Relaxed surfaces of Sr3SnO (Pm-3m)

Miller indices refer to the conventional cell with roughly a = 5.1 Å. A slab's termination, or an adsorbate's site, needn't be the most stable one. Unless it was free, the lattice is the bulk crystal's, which may come from another functional.

A (110) slab (4 O, 4 Sn and 12 Sr atoms), relaxed in r2SCAN:
20
Lattice="5.1461 0 0 0 7.2777 0 0 0 29.9554" pbc="T T F"
Sr 2.573 2.183 8.119
Sr 0 7.153 9.51
O 2.573 0.218 9.562
Sn 0 3.494 9.648
Sr 2.573 5.313 11.074
Sr 2.573 1.651 11.562
Sn 0 7.203 13.145
Sr 0 3.628 13.175
O 2.573 3.636 13.182
Sr 2.573 5.551 14.817
Sr 2.573 1.912 15.139
Sn 0 3.564 16.81
Sr 0 7.267 16.781
O 2.573 7.275 16.773
Sr 2.573 5.29 18.393
Sr 2.573 1.674 18.881
Sn 0 7.133 20.307
Sr 0 3.514 20.446
O 2.573 3.857 20.393
Sr 2.573 5.822 21.836

A (110) slab (4 O, 4 Sn and 12 Sr atoms), relaxed in r2SCAN with the first 10 atoms held:
20
Lattice="5.1461 0 0 0 7.2777 0 0 0 28.136" pbc="T T F"
Sr 0 0 11.339
O 2.573 0 11.339
Sn 0 3.639 11.339
Sr 2.573 1.819 13.158
Sr 2.573 5.458 13.158
Sn 0 0 14.978
Sr 0 3.639 14.978
O 2.573 3.639 14.978
Sr 2.573 1.819 16.797
Sr 2.573 5.458 16.797
Sr 0 3.639 7.377
Sn 0 0 7.87
O 2.573 3.639 7.901
Sr 2.573 1.835 9.35
Sr 2.573 5.443 9.35
Sr 0 0 18.511
O 2.573 0 18.719
Sn 0 3.639 18.727
Sr 2.573 1.794 20.462
Sr 2.573 5.483 20.462

A (100) slab (3 O, 3 Sn and 9 Sr atoms), relaxed in r2SCAN with the first 5 atoms held:
15
Lattice="5.1461 0 0 0 5.1461 0 0 0 28.2653" pbc="T T F"
Sr 2.573 0 12.846
Sr 0 2.573 12.846
O 2.573 2.573 12.846
Sn 0 0 15.419
Sr 2.573 2.573 15.419
Sr 2.573 0 7.653
Sr 0 2.573 7.653
O 2.573 2.573 7.825
Sn 0 0 10.207
Sr 2.573 2.573 10.263
Sr 2.573 0 18.015
Sr 0 2.573 18.015
O 2.573 2.573 17.991
Sn 0 0 20.304
Sr 2.573 2.573 20.709

A (211) slab (6 O, 6 Sn and 18 Sr atoms), relaxed in r2SCAN:
30
Lattice="7.2777 0 0 0 8.9133 0 0 0 28.0054" pbc="T T F"
Sr 0.67 0.092 7.618
Sr 3.617 2.672 8.886
Sn 7.141 3.04 8.867
O 7.151 7.444 9.028
Sr 5.31 6.05 9.539
Sr 1.532 5.916 9.839
O 3.504 4.4 10.725
Sn 3.346 8.845 10.843
Sr 6.931 0.028 10.907
Sr 1.684 2.927 11.937
Sr 5.367 3.12 11.95
Sr 3.5 5.98 12.858
O 7.071 1.517 13.027
Sn 7.095 5.947 12.982
Sr 5.179 0.08 14.017
Sr 1.541 8.834 13.988
Sn 3.456 2.966 15.024
O 3.432 7.396 14.978
Sr 7.138 2.933 15.147
Sr 1.728 5.794 16.055
Sr 5.322 5.986 16.068
Sr 3.292 8.886 17.099
Sn 6.985 0.068 17.162
O 7.143 4.513 17.28
Sr 5.17 2.997 18.167
Sr 1.671 2.863 18.466
O 3.512 1.469 18.978
Sn 3.502 5.873 19.138
Sr 7.256 6.242 19.12
Sr 4.309 8.821 20.387

A (210) slab (12 O, 12 Sn and 36 Sr atoms), relaxed in r2SCAN:
60
Lattice="10.2922 0 0 0 11.5071 0 0 0 29.2085" pbc="T T F"
Sn 10.212 0.035 8.009
Sr 2.572 5.76 8.042
Sr 9.814 3.409 8.279
Sr 8.019 8.929 8.764
Sr 2.334 9.356 8.852
O 2.792 3.685 8.973
Sr 5.329 3.654 8.954
O 7.684 3.336 9.134
Sr 2.383 1.407 9.814
Sn 5.103 7.037 9.929
Sr 7.816 1.144 10.073
Sn 0.125 6.89 10.068
Sr 7.901 4.752 11.027
O 2.579 10.36 11.095
Sr 5.148 10.324 11.181
O 7.711 10.282 11.161
Sr 10.289 10.383 11.247
Sr 2.46 4.538 11.255
Sn 5.143 2.28 12.229
Sr 2.592 8.056 12.283
Sr 7.709 8.069 12.347
Sn 0.004 2.318 12.403
Sr 2.574 0.071 13.378
Sr 5.162 5.727 13.406
Sr 0.003 5.779 13.53
O 2.578 5.766 13.505
O 7.737 5.775 13.469
Sr 7.732 11.476 13.476
Sr 7.721 3.435 14.494
Sn 0.001 9.204 14.644
Sn 5.148 9.207 14.565
Sr 2.575 3.469 14.715
O 2.591 1.129 15.74
Sr 5.149 1.125 15.679
O 7.725 1.138 15.704
Sr 2.586 6.936 15.732
Sr 0.016 1.178 15.803
Sr 7.72 6.833 15.83
Sn 5.151 4.586 16.806
Sr 2.563 10.342 16.862
Sr 7.738 10.356 16.925
Sn 10.289 4.624 16.98
Sr 7.606 2.366 17.954
Sr 5.143 8.028 17.961
Sr 0.002 8.087 18.028
O 2.565 8.13 18.048
O 7.725 8.052 18.114
Sr 2.755 2.152 18.181
Sn 5.271 0.015 19.141
Sr 2.67 5.76 19.135
Sn 10.249 11.374 19.279
Sr 7.529 5.497 19.394
O 2.538 3.568 20.075
O 7.938 3.219 20.236
Sr 0.183 3.25 20.254
Sr 7.481 9.055 20.357
Sr 2.873 9.482 20.444
Sr 4.667 3.495 20.929
Sr 7.718 1.144 21.167
Sn 5.066 6.87 21.199
